Relaxed structures from a DFT study of Ti(CH3CH(CH3)O)(CH3C(CH3)O) adsorbed on Al-terminated γ-TiAl(110)

They can include metastable forms and reference structures, such as a clean host or a free molecule. Learned potentials proposed many of the starting structures, and made any amorphous part.

A slab (Al48C6H13O2Ti37), relaxed in rev-vdW-DF2 with the first 48 atoms held:
106
Lattice="12.1905 0 0 -4.0635 11.2331 0 0 0 27.5" pbc="T T F"
Al 0 1.404 6
Al 4.064 1.404 6
Al 8.127 1.404 6
Al 0 4.212 6
Al 4.064 4.212 6
Al 8.127 4.212 6
Al 0 7.021 6
Al 4.064 7.021 6
Al 8.127 7.021 6
Al 0 9.829 6
Al 4.064 9.829 6
Al 8.127 9.829 6
Ti 2.032 0 7.404
Ti 6.095 0 7.404
Ti 10.159 0 7.404
Ti 2.032 2.808 7.404
Ti 6.095 2.808 7.404
Ti 10.159 2.808 7.404
Ti -2.032 5.617 7.404
Ti 2.032 5.617 7.404
Ti 6.095 5.617 7.404
Ti -2.032 8.425 7.404
Ti 2.032 8.425 7.404
Ti 6.095 8.425 7.404
Al 0 1.404 8.808
Al 4.064 1.404 8.808
Al 8.127 1.404 8.808
Al 0 4.212 8.808
Al 4.064 4.212 8.808
Al 8.127 4.212 8.808
Al 0 7.021 8.808
Al 4.064 7.021 8.808
Al 8.127 7.021 8.808
Al 0 9.829 8.808
Al 4.064 9.829 8.808
Al 8.127 9.829 8.808
Ti 2.032 0 10.212
Ti 6.095 0 10.212
Ti 10.159 0 10.212
Ti 2.032 2.808 10.212
Ti 6.095 2.808 10.212
Ti 10.159 2.808 10.212
Ti -2.032 5.617 10.212
Ti 2.032 5.617 10.212
Ti 6.095 5.617 10.212
Ti -2.032 8.425 10.212
Ti 2.032 8.425 10.212
Ti 6.095 8.425 10.212
Al -0.008 1.397 11.632
Al 4.069 1.403 11.636
Al 8.127 1.387 11.625
Al -0.004 4.222 11.637
Al 4.065 4.221 11.624
Al 8.132 4.22 11.614
Al 0.005 7.015 11.643
Al 4.057 7.016 11.635
Al 8.131 7.029 11.629
Al -0.002 9.833 11.634
Al 4.059 9.828 11.638
Al 8.132 9.838 11.639
Ti 2.014 2.803 13.043
Ti 6.149 2.804 13.017
Ti 10.122 2.801 13.01
Ti 6.119 5.621 13.026
Ti 10.153 5.616 13.045
Ti -2.029 8.438 13.036
Ti 2.039 8.415 13.044
Ti 6.089 8.428 13.039
Ti 2.028 0.033 13.082
Ti 6.066 0.009 13.068
Ti 10.175 0.004 13.06
Ti 2.031 5.588 13.106
Al 4.128 4.237 14.306
Al 8.13 4.218 14.343
Al 0 9.821 14.344
Al 8.125 1.396 14.36
Al -0.015 7.026 14.364
Al 4.076 7.028 14.36
Al 8.132 7.026 14.355
Al 4.063 9.834 14.359
Al 8.134 9.819 14.367
Al -0.111 1.346 14.526
Al 4.152 1.413 14.504
Al -0.05 4.251 14.462
Ti 1.958 2.76 15.6
O 3.586 1.827 16.267
O 0.33 1.888 16.342
H 10.131 3.072 16.265
C 0.08 3.315 16.587
H 5.877 0.558 17.032
C 10.819 3.528 16.988
H -1.613 4.6 17.059
H -0.412 10.517 17.27
H 5.935 2.297 17.423
H 2.085 3.854 17.488
C 3.966 1.403 17.605
C 5.481 1.336 17.704
C 0.99 3.803 17.718
H 2.193 0.161 17.802
C 3.282 0.083 17.932
H 10.652 3.057 17.975
H 0.716 4.837 17.973
H 3.592 2.184 18.292
H 0.891 3.162 18.611
H 5.78 1.093 18.735
H -0.568 11.028 18.972

A slab (Al48C6H13O2Ti37), relaxed in rev-vdW-DF2 with the first 48 atoms held:
106
Lattice="12.1905 0 0 -4.0635 11.2331 0 0 0 27.5" pbc="T T F"
Al 0 1.404 6
Al 4.064 1.404 6
Al 8.127 1.404 6
Al 0 4.212 6
Al 4.064 4.212 6
Al 8.127 4.212 6
Al 0 7.021 6
Al 4.064 7.021 6
Al 8.127 7.021 6
Al 0 9.829 6
Al 4.064 9.829 6
Al 8.127 9.829 6
Ti 2.032 0 7.404
Ti 6.095 0 7.404
Ti 10.159 0 7.404
Ti 2.032 2.808 7.404
Ti 6.095 2.808 7.404
Ti 10.159 2.808 7.404
Ti -2.032 5.617 7.404
Ti 2.032 5.617 7.404
Ti 6.095 5.617 7.404
Ti -2.032 8.425 7.404
Ti 2.032 8.425 7.404
Ti 6.095 8.425 7.404
Al 0 1.404 8.808
Al 4.064 1.404 8.808
Al 8.127 1.404 8.808
Al 0 4.212 8.808
Al 4.064 4.212 8.808
Al 8.127 4.212 8.808
Al 0 7.021 8.808
Al 4.064 7.021 8.808
Al 8.127 7.021 8.808
Al 0 9.829 8.808
Al 4.064 9.829 8.808
Al 8.127 9.829 8.808
Ti 2.032 0 10.212
Ti 6.095 0 10.212
Ti 10.159 0 10.212
Ti 2.032 2.808 10.212
Ti 6.095 2.808 10.212
Ti 10.159 2.808 10.212
Ti -2.032 5.617 10.212
Ti 2.032 5.617 10.212
Ti 6.095 5.617 10.212
Ti -2.032 8.425 10.212
Ti 2.032 8.425 10.212
Ti 6.095 8.425 10.212
Al 0.005 1.412 11.631
Al 4.068 1.4 11.641
Al 8.12 1.399 11.634
Al 0.004 4.219 11.64
Al 4.061 4.218 11.637
Al 8.123 4.211 11.637
Al -0.01 7.011 11.632
Al 4.069 7.021 11.634
Al 8.128 7.005 11.626
Al -0.004 9.838 11.636
Al 4.064 9.836 11.624
Al 8.134 9.838 11.615
Ti 2.034 -0.001 13.049
Ti 10.178 0.004 13.028
Ti 2.039 2.82 13.04
Ti 6.102 2.799 13.041
Ti 10.15 2.809 13.04
Ti -2.065 8.418 13.011
Ti 2.003 8.418 13.046
Ti 6.157 8.425 13.017
Ti -2.02 5.619 13.06
Ti 2.023 5.648 13.083
Ti 6.074 5.627 13.068
Ti 2.029 11.207 13.097
Al 8.134 9.838 14.344
Al 4.118 9.853 14.304
Al 0.006 1.408 14.355
Al 4.052 1.408 14.365
Al 8.136 1.41 14.36
Al 0.003 4.2 14.368
Al 4.067 4.207 14.352
Al 8.125 4.215 14.361
Al 8.125 7.014 14.368
Al -0.117 6.96 14.531
Al 4.146 7.039 14.457
Al -0.034 9.86 14.469
Ti 1.968 8.335 15.616
O 3.612 7.391 16.233
O 0.32 7.504 16.348
H -2.058 8.711 16.263
C 0.085 8.934 16.586
C -1.365 9.162 16.986
H 4.978 6.127 17.093
H -1.598 10.235 17.056
C 4.245 6.882 17.435
H 5.707 8.481 17.429
H 2.094 9.427 17.506
H 2.674 5.424 17.746
C 0.993 9.425 17.716
H 0.75 10.475 17.933
H -1.536 8.692 17.973
C 4.988 8.017 18.121
C 3.204 6.205 18.31
H 4.285 8.792 18.467
H 0.859 8.818 18.628
H 2.461 6.93 18.676
H 5.538 7.639 18.995
H 3.689 5.74 19.182

A slab (Al48C6H13O2Ti37), relaxed in rev-vdW-DF2 with the first 48 atoms held:
106
Lattice="12.1905 0 0 -4.0635 11.2331 0 0 0 27.5" pbc="T T F"
Al 0 1.404 6
Al 4.064 1.404 6
Al 8.127 1.404 6
Al 0 4.212 6
Al 4.064 4.212 6
Al 8.127 4.212 6
Al 0 7.021 6
Al 4.064 7.021 6
Al 8.127 7.021 6
Al 0 9.829 6
Al 4.064 9.829 6
Al 8.127 9.829 6
Ti 2.032 0 7.404
Ti 6.095 0 7.404
Ti 10.159 0 7.404
Ti 2.032 2.808 7.404
Ti 6.095 2.808 7.404
Ti 10.159 2.808 7.404
Ti -2.032 5.617 7.404
Ti 2.032 5.617 7.404
Ti 6.095 5.617 7.404
Ti -2.032 8.425 7.404
Ti 2.032 8.425 7.404
Ti 6.095 8.425 7.404
Al 0 1.404 8.808
Al 4.064 1.404 8.808
Al 8.127 1.404 8.808
Al 0 4.212 8.808
Al 4.064 4.212 8.808
Al 8.127 4.212 8.808
Al 0 7.021 8.808
Al 4.064 7.021 8.808
Al 8.127 7.021 8.808
Al 0 9.829 8.808
Al 4.064 9.829 8.808
Al 8.127 9.829 8.808
Ti 2.032 0 10.212
Ti 6.095 0 10.212
Ti 10.159 0 10.212
Ti 2.032 2.808 10.212
Ti 6.095 2.808 10.212
Ti 10.159 2.808 10.212
Ti -2.032 5.617 10.212
Ti 2.032 5.617 10.212
Ti 6.095 5.617 10.212
Ti -2.032 8.425 10.212
Ti 2.032 8.425 10.212
Ti 6.095 8.425 10.212
Al 0.012 1.404 11.633
Al 4.057 1.392 11.633
Al 8.126 1.402 11.633
Al 0.005 4.228 11.638
Al 4.066 4.219 11.628
Al 8.112 4.214 11.639
Al -0.004 7.016 11.64
Al 4.068 7.024 11.633
Al 8.126 7.016 11.625
Al -0.005 9.829 11.641
Al 4.066 9.836 11.634
Al 8.129 9.829 11.628
Ti 2.066 2.806 13.039
Ti 6.051 2.809 13.032
Ti 10.154 2.826 12.997
Ti 2.056 5.619 13.049
Ti -2.029 8.409 13.041
Ti 2.037 8.429 13.047
Ti 6.088 8.438 13.03
Ti 1.993 0.011 13.077
Ti 6.1 0.008 13.053
Ti 10.178 0.023 13.052
Ti 6.108 5.606 13.059
Ti 10.127 5.589 13.088
Al 8.105 7.037 14.334
Al 8.127 9.807 14.34
Al 4.056 1.397 14.372
Al 8.101 1.41 14.364
Al 0.058 4.248 14.366
Al 4.079 4.216 14.378
Al 0.009 7.02 14.361
Al 4.078 7.027 14.363
Al -0.006 9.831 14.36
Al 4.068 9.841 14.363
Al 0.071 1.398 14.541
Al 8.058 4.214 14.567
Ti 10.106 2.93 15.693
O 11.545 1.651 16.257
C 8.5 4.101 16.897
H 9.554 6.019 16.892
H 6.317 4.006 16.991
H 7.77 6.162 16.979
H 1.788 0.714 17.083
H 7.12 2.428 17.163
C 8.64 5.565 17.303
H 7.899 10.367 17.269
O 9.605 3.378 17.405
C 7.197 3.496 17.412
H 1.59 2.442 17.488
C -0.241 1.28 17.609
C 1.266 1.423 17.746
H 6.307 11.032 17.734
C 7.389 11.108 17.908
H 11.442 1.996 18.276
H 8.692 5.624 18.406
H 7.161 3.599 18.513
H 1.569 1.213 18.783
H 7.596 10.85 18.958

A slab (Al48C6H13O2Ti37), relaxed in rev-vdW-DF2 with the first 48 atoms held:
106
Lattice="12.1905 0 0 -4.0635 11.2331 0 0 0 27.5" pbc="T T F"
Al 0 1.404 6
Al 4.064 1.404 6
Al 8.127 1.404 6
Al 0 4.212 6
Al 4.064 4.212 6
Al 8.127 4.212 6
Al 0 7.021 6
Al 4.064 7.021 6
Al 8.127 7.021 6
Al 0 9.829 6
Al 4.064 9.829 6
Al 8.127 9.829 6
Ti 2.032 0 7.404
Ti 6.095 0 7.404
Ti 10.159 0 7.404
Ti 2.032 2.808 7.404
Ti 6.095 2.808 7.404
Ti 10.159 2.808 7.404
Ti -2.032 5.617 7.404
Ti 2.032 5.617 7.404
Ti 6.095 5.617 7.404
Ti -2.032 8.425 7.404
Ti 2.032 8.425 7.404
Ti 6.095 8.425 7.404
Al 0 1.404 8.808
Al 4.064 1.404 8.808
Al 8.127 1.404 8.808
Al 0 4.212 8.808
Al 4.064 4.212 8.808
Al 8.127 4.212 8.808
Al 0 7.021 8.808
Al 4.064 7.021 8.808
Al 8.127 7.021 8.808
Al 0 9.829 8.808
Al 4.064 9.829 8.808
Al 8.127 9.829 8.808
Ti 2.032 0 10.212
Ti 6.095 0 10.212
Ti 10.159 0 10.212
Ti 2.032 2.808 10.212
Ti 6.095 2.808 10.212
Ti 10.159 2.808 10.212
Ti -2.032 5.617 10.212
Ti 2.032 5.617 10.212
Ti 6.095 5.617 10.212
Ti -2.032 8.425 10.212
Ti 2.032 8.425 10.212
Ti 6.095 8.425 10.212
Al 0.004 1.411 11.64
Al 4.062 1.409 11.637
Al 8.123 1.403 11.637
Al -0.009 4.203 11.632
Al 4.069 4.212 11.635
Al 8.128 4.197 11.626
Al -0.004 7.03 11.636
Al 4.064 7.028 11.625
Al 8.134 7.03 11.615
Al 0.004 9.825 11.641
Al 4.057 9.824 11.634
Al 8.132 9.837 11.631
Ti 2.039 0.012 13.04
Ti 10.149 0 13.04
Ti 2.003 5.609 13.046
Ti 6.157 5.617 13.017
Ti 10.126 5.61 13.011
Ti -2.03 8.424 13.049
Ti 6.114 8.428 13.028
Ti 2.038 11.223 13.041
Ti 2.023 2.839 13.083
Ti 6.074 2.818 13.068
Ti 10.17 2.81 13.06
Ti 2.029 8.398 13.097
Al 4.119 7.044 14.305
Al 8.134 7.03 14.344
Al 0.003 1.391 14.368
Al 4.068 1.398 14.351
Al 8.125 1.407 14.36
Al 8.125 4.206 14.368
Al -0.011 9.833 14.365
Al 4.073 9.834 14.36
Al 8.133 9.833 14.355
Al -0.118 4.151 14.53
Al 4.147 4.23 14.458
Al -0.034 7.052 14.469
Ti 1.968 5.527 15.615
O 3.608 4.576 16.233
O 0.319 4.695 16.348
H -2.057 5.904 16.263
C 0.086 6.126 16.586
C -1.365 6.354 16.986
H 4.949 3.282 17.09
H -1.597 7.427 17.057
C 4.217 4.037 17.434
H 5.692 5.622 17.483
H 2.094 6.617 17.507
H 2.631 2.585 17.693
C 0.994 6.615 17.717
H 0.751 7.665 17.934
H -1.536 5.883 17.973
C 4.96 5.152 18.155
C 3.157 3.352 18.28
H 4.258 5.926 18.505
H 2.413 4.075 18.646
H 0.859 6.007 18.628
H 5.493 4.751 19.029
H 3.624 2.868 19.151

A slab (Al48C6H13O2Ti37), relaxed in rev-vdW-DF2 with the first 48 atoms held:
106
Lattice="12.1905 0 0 -4.0635 11.2331 0 0 0 27.5" pbc="T T F"
Al 0 1.404 6
Al 4.064 1.404 6
Al 8.127 1.404 6
Al 0 4.212 6
Al 4.064 4.212 6
Al 8.127 4.212 6
Al 0 7.021 6
Al 4.064 7.021 6
Al 8.127 7.021 6
Al 0 9.829 6
Al 4.064 9.829 6
Al 8.127 9.829 6
Ti 2.032 0 7.404
Ti 6.095 0 7.404
Ti 10.159 0 7.404
Ti 2.032 2.808 7.404
Ti 6.095 2.808 7.404
Ti 10.159 2.808 7.404
Ti -2.032 5.617 7.404
Ti 2.032 5.617 7.404
Ti 6.095 5.617 7.404
Ti -2.032 8.425 7.404
Ti 2.032 8.425 7.404
Ti 6.095 8.425 7.404
Al 0 1.404 8.808
Al 4.064 1.404 8.808
Al 8.127 1.404 8.808
Al 0 4.212 8.808
Al 4.064 4.212 8.808
Al 8.127 4.212 8.808
Al 0 7.021 8.808
Al 4.064 7.021 8.808
Al 8.127 7.021 8.808
Al 0 9.829 8.808
Al 4.064 9.829 8.808
Al 8.127 9.829 8.808
Ti 2.032 0 10.212
Ti 6.095 0 10.212
Ti 10.159 0 10.212
Ti 2.032 2.808 10.212
Ti 6.095 2.808 10.212
Ti 10.159 2.808 10.212
Ti -2.032 5.617 10.212
Ti 2.032 5.617 10.212
Ti 6.095 5.617 10.212
Ti -2.032 8.425 10.212
Ti 2.032 8.425 10.212
Ti 6.095 8.425 10.212
Al -0.006 1.41 11.646
Al 4.064 1.4 11.63
Al 8.132 1.407 11.634
Al 0.004 4.199 11.64
Al 4.062 4.203 11.614
Al 8.122 4.212 11.634
Al 0 7.019 11.634
Al 4.058 7.036 11.62
Al 8.133 7.026 11.624
Al -0.005 9.821 11.637
Al 4.061 9.829 11.637
Al 8.132 9.828 11.636
Ti 2.044 2.804 13.046
Ti 6.104 2.813 13.043
Ti 2.064 5.62 13.008
Ti 6.041 5.625 13.011
Ti 6.099 8.427 13.046
Ti -2.026 11.224 13.037
Ti 2.025 11.225 13.033
Ti 10.154 0.008 13.05
Ti 10.135 2.841 13.108
Ti -2.009 5.592 13.071
Ti -2.009 8.399 13.072
Ti 2 8.41 13.067
Al 8.113 1.39 14.342
Al 4.074 4.204 14.336
Al 4.061 7.033 14.342
Al 8.103 7.028 14.309
Al 0.01 1.397 14.369
Al 4.07 1.405 14.354
Al -0.003 9.843 14.372
Al 4.05 9.823 14.355
Al 8.132 9.827 14.362
Al 0.097 4.146 14.483
Al 8.009 4.222 14.474
Al 0.042 7.063 14.53
Ti -1.938 5.41 15.656
H 2.118 5.688 16.121
O 8.517 4.629 16.264
O -0.424 6.509 16.346
C 0.057 5.141 16.582
H 5.892 5.11 16.791
C 1.544 5.158 16.892
H 6.761 2.683 17.035
H 1.945 4.136 16.97
H 6.891 6.455 17.394
C 7.832 4.498 17.54
C 6.612 5.406 17.571
H 8.388 2.404 17.718
H 10.432 4.383 17.672
C 7.49 3.036 17.782
C -0.669 4.537 17.788
H 1.695 5.678 17.858
H -0.25 3.54 17.99
H 8.545 4.838 18.315
H 6.118 5.335 18.552
H -0.534 5.179 18.676
H 7.046 2.915 18.782
